Relaxed structures: Fm-3m Al(111) on P-3c1 Mg4Nb2O9(0001)

13 cells of Al(111) on 4 of Mg4Nb2O9(0001), with [13-4] along [11-20]; the film is strained by +1.3% and +1.3% in the plane and −0.8% along its normal. The learned potential PET-MAD placed the film on the substrate, for up to three pairs of terminations. DFT then relaxed up to 6 Å on each side of the interface, with the rest of the substrate held and the rest of the film rigid, and the same atoms of each slab alone.

The interface (Al78Mg48Nb24O108), relaxed in r2SCAN+rVV10:
258
Lattice="10.2757 0 0 -5.1378 8.899 0 0 0 48" pbc="T T F"
Mg -0.002 2.964 7.231
Mg 5.136 2.964 7.231
Mg -2.571 7.414 7.231
Mg 2.567 7.414 7.231
O 1.679 0.129 7.579
O 6.816 0.129 7.579
O 4.184 1.386 7.576
O 9.321 1.386 7.576
O 1.841 2.925 7.58
O 6.979 2.925 7.58
O -0.89 4.578 7.579
O 4.247 4.578 7.579
O 1.615 5.835 7.576
O 6.753 5.835 7.576
O -0.728 7.375 7.58
O 4.41 7.375 7.58
Nb 2.567 4.447 8.394
Nb 7.705 4.447 8.394
Nb -0.002 8.896 8.394
Nb 5.136 8.896 8.394
Mg 2.568 1.481 8.965
Mg 7.705 1.481 8.965
Mg -0.001 5.93 8.965
Mg 5.137 5.93 8.965
O 0.744 1.305 9.892
O 5.882 1.305 9.892
O -1.814 3.15 9.895
O 3.324 3.15 9.895
O 1.064 4.442 9.893
O 6.201 4.442 9.893
O -1.825 5.754 9.892
O 3.313 5.754 9.892
O -4.383 7.6 9.895
O 0.755 7.6 9.895
O -1.505 8.891 9.893
O 3.633 8.891 9.893
Mg -0.001 2.966 10.759
Mg 5.137 2.966 10.759
Mg -2.57 7.416 10.759
Mg 2.568 7.416 10.759
Nb 0 0 11.402
Nb 5.138 0 11.402
Nb -2.569 4.449 11.402
Nb 2.569 4.449 11.402
O -0.747 1.55 12.214
O 4.391 1.55 12.214
O 1.6 3.028 12.214
O 6.738 3.028 12.214
O -0.853 4.321 12.214
O 4.285 4.321 12.214
O -3.316 5.999 12.214
O 1.822 5.999 12.214
O -0.969 7.477 12.214
O 4.169 7.477 12.214
O -3.422 8.771 12.214
O 1.716 8.771 12.214
Mg 2.569 1.483 13.162
Mg 7.707 1.483 13.162
Mg 0 5.933 13.162
Mg 5.138 5.933 13.162
Mg 0 2.966 13.618
Mg 5.138 2.966 13.618
Mg -2.569 7.416 13.618
Mg 2.569 7.416 13.618
O 3.422 0.128 14.567
O 8.56 0.128 14.567
O 0.969 1.422 14.567
O 6.107 1.422 14.567
O 3.316 2.9 14.567
O 8.454 2.9 14.567
O 0.853 4.578 14.567
O 5.991 4.578 14.567
O -1.6 5.871 14.567
O 3.538 5.871 14.567
O 0.747 7.349 14.567
O 5.885 7.349 14.567
Nb 0 0 15.367
Nb 5.138 0 15.367
Nb -2.569 4.449 15.367
Nb 2.569 4.449 15.367
Mg 2.569 1.483 16.058
Mg 7.707 1.483 16.058
Mg 0 5.933 16.058
Mg 5.138 5.933 16.058
O 1.491 0 16.875
O 6.629 0 16.875
O -0.746 1.291 16.875
O 4.392 1.291 16.875
O 1.823 3.158 16.875
O 6.961 3.158 16.875
O -1.078 4.449 16.875
O 4.06 4.449 16.875
O -3.314 5.741 16.875
O 1.823 5.741 16.875
O -0.746 7.608 16.875
O 4.392 7.608 16.875
Mg 0 2.966 17.692
Mg 5.138 2.966 17.692
Mg -2.569 7.416 17.692
Mg 2.569 7.416 17.692
Nb 0 0 18.384
Nb 5.138 0 18.384
Nb -2.569 4.449 18.384
Nb 2.569 4.449 18.384
O 0.747 1.55 19.183
O 5.885 1.55 19.183
O -1.6 3.028 19.183
O 3.538 3.028 19.183
O 0.853 4.321 19.183
O 5.991 4.321 19.183
O -1.822 5.999 19.183
O 3.316 5.999 19.183
O -4.169 7.477 19.183
O 0.969 7.477 19.183
O -1.716 8.771 19.183
O 3.422 8.771 19.183
Mg 2.569 1.483 20.132
Mg 7.707 1.483 20.132
Mg 0 5.933 20.132
Mg 5.138 5.933 20.132
Mg 0 2.966 20.588
Mg 5.138 2.966 20.588
Mg -2.569 7.416 20.588
Mg 2.569 7.416 20.588
O 1.716 0.128 21.537
O 6.853 0.128 21.537
O 4.169 1.422 21.537
O 9.307 1.422 21.537
O 1.822 2.9 21.537
O 6.96 2.9 21.537
O -0.853 4.578 21.537
O 4.285 4.578 21.537
O 1.6 5.871 21.537
O 6.738 5.871 21.537
O -0.747 7.349 21.537
O 4.391 7.349 21.537
Nb 5.135 0.003 22.34
Nb 7.706 4.447 22.338
Nb 2.564 4.456 22.341
Nb 5.139 8.891 22.347
Mg 2.572 1.468 23.032
Mg 7.689 1.478 22.994
Mg 0 5.944 23.011
Mg 5.166 5.926 23.028
O 5.882 1.296 23.813
O 8.461 3.124 23.807
O 6.219 4.428 23.833
O -1.814 5.737 23.831
O 3.34 5.747 23.839
O -4.367 7.628 23.833
O 0.792 7.594 23.812
O -1.495 8.868 23.826
O 8.8 0.054 23.91
O 0.736 1.353 23.924
O 3.285 3.122 23.921
O 1.104 4.451 23.857
Mg -0.032 3.054 24.609
Mg 5.174 2.938 24.791
Mg -2.543 7.397 24.789
Mg 2.588 7.406 24.788
Nb 7.71 4.44 25.336
Nb 0.036 8.856 25.317
Nb 2.668 4.482 25.355
Nb 5.154 8.867 25.367
O 4.461 1.5 26.106
O 6.812 3.004 26.095
O -0.83 4.258 26.066
O 4.35 4.411 26.093
O 1.812 5.94 26.1
O -3.277 5.952 26.145
O 4.278 7.406 26.071
O -0.915 7.464 26.111
O 1.73 8.746 26.099
O -3.421 8.801 26.089
O -0.669 1.301 26.707
O 1.833 3.184 26.664
Mg -0.022 5.887 26.736
Mg 2.697 1.4 26.762
Mg 7.618 1.438 26.795
Mg 5.225 5.935 26.888
Al -0.36 1.348 28.534
Al 1.633 3.472 28.478
Al 5.139 0.007 29.432
Al 4.365 2.735 29.403
Al -1.053 4.016 29.39
Al -1.945 6.858 29.396
Al 2.783 8.233 29.402
Al 2.303 0.731 29.505
Al 7.147 2.073 29.532
Al 6.402 4.806 29.481
Al 3.579 5.434 29.461
Al 0.853 6.117 29.492
Al 5.526 7.559 29.475
Al 6.739 0.444 31.743
Al 3.949 1.157 31.723
Al 1.163 1.858 31.711
Al 8.728 2.497 31.729
Al 3.142 3.863 31.718
Al 0.417 4.555 31.712
Al -2.339 5.255 31.732
Al -0.393 7.308 31.736
Al -3.167 7.987 31.746
Al 4.35 8.704 31.733
Al 5.93 3.202 31.755
Al 5.147 5.934 31.754
Al 2.398 6.611 31.757
Al 0.797 0.24 34.005
Al 8.306 0.924 34.005
Al 5.54 1.609 34.005
Al 2.773 2.293 34.005
Al 0.007 2.978 34.005
Al 7.516 3.663 34.005
Al 4.749 4.347 34.005
Al 1.983 5.032 34.005
Al -0.784 5.716 34.005
Al -3.55 6.401 34.005
Al 3.959 7.085 34.005
Al 1.192 7.77 34.005
Al -1.574 8.454 34.005
Al 5.144 0.012 36.282
Al 2.378 0.696 36.282
Al -0.389 1.381 36.282
Al 7.121 2.065 36.282
Al 4.354 2.75 36.282
Al 1.587 3.434 36.282
Al -1.179 4.119 36.282
Al 6.33 4.803 36.282
Al 3.564 5.488 36.282
Al 0.797 6.173 36.282
Al -1.969 6.857 36.282
Al 5.54 7.542 36.282
Al 2.773 8.226 36.282
Al 6.728 0.472 38.556
Al 3.962 1.157 38.556
Al 1.195 1.841 38.556
Al 8.704 2.526 38.556
Al 5.938 3.21 38.556
Al 3.171 3.895 38.556
Al 0.405 4.579 38.556
Al -2.362 5.264 38.556
Al 5.147 5.948 38.556
Al 2.381 6.633 38.556
Al -0.386 7.317 38.556
Al -3.152 8.002 38.556
Al 4.357 8.686 38.556
Al 0.798 0.25 40.856
Al 8.307 0.935 40.856
Al 5.54 1.619 40.856
Al 2.774 2.304 40.856
Al 0.007 2.988 40.856
Al 7.516 3.673 40.856
Al 4.75 4.357 40.856
Al 1.984 5.042 40.856
Al -0.783 5.726 40.856
Al -3.55 6.411 40.856
Al 3.96 7.095 40.856
Al 1.193 7.78 40.856
Al -1.573 8.464 40.856

The strained slab of Fm-3m Al(111) alone (Al78), relaxed in r2SCAN+rVV10:
78
Lattice="10.2757 0 0 -5.1378 8.899 0 0 0 25.6" pbc="T T F"
Al 5.167 0.006 7.073
Al 2.4 0.69 7.073
Al -0.366 1.375 7.073
Al 7.143 2.059 7.073
Al 4.377 2.744 7.073
Al 1.61 3.428 7.073
Al -1.157 4.113 7.073
Al 6.353 4.797 7.073
Al 3.586 5.482 7.073
Al 0.82 6.167 7.073
Al -1.947 6.851 7.073
Al 5.562 7.536 7.073
Al 2.796 8.22 7.073
Al 6.74 0.453 9.394
Al 3.974 1.138 9.394
Al 1.207 1.822 9.394
Al 8.716 2.507 9.394
Al 5.95 3.191 9.394
Al 3.183 3.876 9.394
Al 0.417 4.56 9.394
Al -2.35 5.245 9.394
Al 5.159 5.929 9.394
Al 2.393 6.614 9.394
Al -0.374 7.298 9.394
Al -3.14 7.983 9.394
Al 4.369 8.668 9.394
Al 0.817 0.235 11.66
Al 8.326 0.92 11.66
Al 5.559 1.604 11.66
Al 2.793 2.288 11.66
Al 0.026 2.973 11.66
Al 7.535 3.658 11.66
Al 4.769 4.342 11.66
Al 2.002 5.027 11.66
Al -0.764 5.711 11.66
Al -3.531 6.396 11.66
Al 3.978 7.08 11.66
Al 1.212 7.765 11.66
Al -1.555 8.449 11.66
Al 5.164 0.007 13.937
Al 2.397 0.691 13.937
Al -0.369 1.376 13.937
Al 7.14 2.06 13.937
Al 4.373 2.745 13.937
Al 1.607 3.429 13.937
Al -1.16 4.114 13.937
Al 6.35 4.798 13.937
Al 3.583 5.483 13.937
Al 0.816 6.168 13.937
Al -1.95 6.852 13.937
Al 5.559 7.537 13.937
Al 2.793 8.221 13.937
Al 6.748 0.467 16.211
Al 3.981 1.152 16.211
Al 1.215 1.836 16.211
Al 8.724 2.521 16.211
Al 5.957 3.205 16.211
Al 3.191 3.89 16.211
Al 0.424 4.574 16.211
Al -2.342 5.259 16.211
Al 5.167 5.943 16.211
Al 2.4 6.628 16.211
Al -0.366 7.313 16.211
Al -3.133 7.997 16.211
Al 4.376 8.681 16.211
Al 0.817 0.245 18.512
Al 8.326 0.93 18.512
Al 5.56 1.614 18.512
Al 2.793 2.299 18.512
Al 0.027 2.983 18.512
Al 7.536 3.668 18.512
Al 4.769 4.352 18.512
Al 2.003 5.037 18.512
Al -0.764 5.721 18.512
Al -3.53 6.406 18.512
Al 3.979 7.09 18.512
Al 1.212 7.775 18.512
Al -1.554 8.46 18.512
